Relaxed surfaces of AcHgIn (P63mc)

Miller indices refer to the conventional cell with roughly a = 5.1 Å, c = 8.0 Å. A slab's termination, or an adsorbate's site, needn't be the most stable one. Unless it was free, the lattice is the bulk crystal's, which may come from another functional.

A (10-12) slab (10 Ac, 10 Hg and 10 In atoms), relaxed in r2SCAN+rVV10 with the first 8 atoms held:
30
Lattice="4.9982 0 0 0 11.9263 0 0 0 29.1718" pbc="T T F"
Hg 2.499 11.173 12.34
In 2.499 8.632 13.854
Hg 0 3.115 14.325
Ac 2.499 5.304 14.537
Ac 0 11.267 14.537
In 2.499 1.622 14.847
Hg 0 8.031 15.317
In 0 5.49 16.832
In 2.499 3.441 8.205
Ac 0 5.761 8.502
Hg 0 9.541 8.503
Ac 2.499 11.655 8.569
In 2.499 8.131 8.979
Hg 0 2.387 9.296
In 0 11.812 10.893
Hg 2.499 6.195 11.243
Ac 2.499 2.451 11.6
Ac 0 8.422 11.606
In 0 4.759 11.801
Hg 2.499 11.922 17.386
Ac 0 2.196 17.469
Ac 2.499 8.131 17.468
In 0 10.458 17.892
Hg 2.499 4.854 18.31
In 2.499 2.284 19.86
Hg 0 8.242 19.895
Ac 0 4.818 20.545
Ac 2.499 10.753 20.509
Hg 0 0.969 20.71
In 2.499 7.058 20.829

A (10-12) slab (20 Ac, 20 Hg and 20 In atoms), relaxed in r2SCAN+rVV10 with the first 26 atoms held:
60
Lattice="9.9963 0 0 0 11.9263 0 0 0 30.6862" pbc="T T F"
In 2.499 8.632 12.392
In 7.497 8.632 12.392
Hg 0 3.115 12.862
Hg 4.998 3.115 12.862
Ac 2.499 5.304 13.074
Ac 7.497 5.304 13.074
Ac 0 11.267 13.074
Ac 4.998 11.267 13.074
In 2.499 1.622 13.384
In 7.497 1.622 13.384
Hg 0 8.031 13.854
Hg 4.998 8.031 13.854
In 0 5.49 15.369
In 4.998 5.49 15.369
Hg 2.499 11.899 15.839
Hg 7.497 11.899 15.839
Ac 0 2.162 16.051
Ac 4.998 2.162 16.051
Ac 2.499 8.125 16.051
Ac 7.497 8.125 16.051
In 0 10.406 16.361
In 4.998 10.406 16.361
Hg 2.499 4.889 16.832
Hg 7.497 4.889 16.832
In 2.499 2.348 18.346
In 7.497 2.348 18.346
Hg 9.992 2.82 8.047
In 4.996 0.183 9.623
In 0 0.202 9.726
Hg 2.487 6.33 9.915
Hg 7.508 6.335 9.935
Ac 2.556 2.518 10.08
Ac 7.438 2.517 10.082
Ac 4.992 8.444 10.067
Ac 0.006 8.461 10.058
In -0.001 4.869 10.422
In 4.997 4.991 10.55
Hg 2.524 11.092 10.784
Hg 7.47 11.087 10.778
Hg 0 8.797 18.86
Hg 4.998 8.801 18.863
Ac 5.006 4.981 18.995
Ac 9.989 4.979 18.995
Ac 7.497 11.004 18.992
Ac 2.5 10.969 19.055
In 2.5 7.309 19.385
In 7.497 7.324 19.386
Hg 5.01 1.689 19.823
Hg 9.983 1.689 19.822
In 0.073 11.072 21.437
In 4.925 11.072 21.441
Hg 2.499 5.187 21.463
Hg 7.497 5.158 21.452
Ac 5.049 7.682 21.933
Ac 9.946 7.681 21.929
Ac 2.5 1.756 22.041
Ac 7.496 1.697 22.076
Hg 7.498 9.872 22.201
In 5.007 3.976 22.374
In 9.987 3.971 22.372

A (0001) slab (4 Ac, 4 Hg and 4 In atoms), relaxed in r2SCAN+rVV10 with the first 6 atoms held:
12
Lattice="4.9982 0 0 -2.4991 4.3285 0 0 0 30.412" pbc="T T F"
In 2.499 1.443 12.002
Hg 0 2.886 12.65
Ac 0 0 14.309
In 0 2.886 16.103
Hg 2.499 1.443 16.751
Ac 0 0 18.41
In 0 2.886 8.175
Hg 2.499 1.443 8.511
Ac 0 0 10.128
In 2.499 1.443 20.254
Hg 0 2.886 21.138
Ac 0 0 22.499

A (10-13) slab (10 Ac, 10 Hg and 10 In atoms), relaxed in r2SCAN+rVV10 with the first 12 atoms held:
30
Lattice="4.9982 0 0 2.4991 15.3596 0 0 0 26.9734" pbc="T T F"
Ac 4.998 4.367 12
Hg 4.998 1.041 12.138
Hg 4.998 8.111 12.523
In 2.499 6.545 12.746
In 2.499 13.615 13.131
Ac 2.499 10.217 13.156
Ac 2.499 0.708 14.312
Hg 4.998 12.741 14.45
Hg 2.499 4.452 14.835
In 4.998 2.886 15.058
In 4.998 9.956 15.443
Ac 4.998 6.558 15.467
Hg 2.499 0.188 8.177
In 2.499 14.136 8.434
Ac 4.998 2.309 8.505
In 4.998 5.855 8.701
Ac 2.499 7.975 9.593
Hg 2.499 4.6 9.693
Hg 2.499 11.647 10.097
In 4.998 10.169 10.446
In 2.499 1.847 10.827
Ac 4.998 13.647 10.844
Ac 2.499 12.427 16.746
Hg 4.998 0.484 16.757
Hg 2.499 9.191 16.91
In 4.998 14.517 17.479
Ac 2.499 2.802 17.742
In 2.499 6.31 17.843
Hg 4.998 4.836 18.452
Ac 4.998 8.564 18.781

A (20-23) slab (14 Ac, 14 Hg and 14 In atoms), relaxed in r2SCAN+rVV10 with the first 15 atoms held:
42
Lattice="4.9982 0 0 2.4991 20.9235 0 0 0 26.8306" pbc="T T F"
Hg 2.499 19.236 11.396
Hg 4.998 3.32 11.678
In 4.998 12.826 11.842
Ac 2.499 15.53 12.143
In 4.998 17.833 12.125
Ac 4.998 9.628 12.991
Hg 2.499 7.431 13.093
Hg 2.499 12.438 13.375
In 4.998 1.021 13.539
Ac 2.499 3.725 13.84
In 4.998 6.028 13.822
Ac 2.499 18.746 14.688
Hg 4.998 16.55 14.79
Hg 2.499 0.633 15.072
In 2.499 10.139 15.236
Ac 4.998 3.248 7.978
Hg 2.499 1.145 8.117
Hg 2.502 6.192 8.296
In 2.499 15.974 8.632
Ac 4.998 18.308 8.705
In 2.499 20.729 8.803
Ac 2.499 12.387 9.585
Hg 4.999 10.211 9.813
Hg 4.998 15.072 9.879
In 2.499 3.741 10.206
In 2.5 8.803 10.207
Ac 4.999 6.488 10.448
Ac 2.499 0.502 11.366
Ac 4.998 12.827 15.479
In 2.499 15.199 15.557
Ac 2.499 6.853 16.345
Hg 4.998 4.623 16.623
Hg 4.998 9.653 16.725
In 4.998 19.255 17.017
Ac 4.998 1.003 17.244
In 2.499 3.275 17.263
Hg 2.499 13.307 17.862
Hg 2.499 18.057 18.036
Ac 4.998 15.892 18.086
In 4.998 7.241 18.634
Ac 2.499 9.997 18.921
In 4.998 12.277 18.967
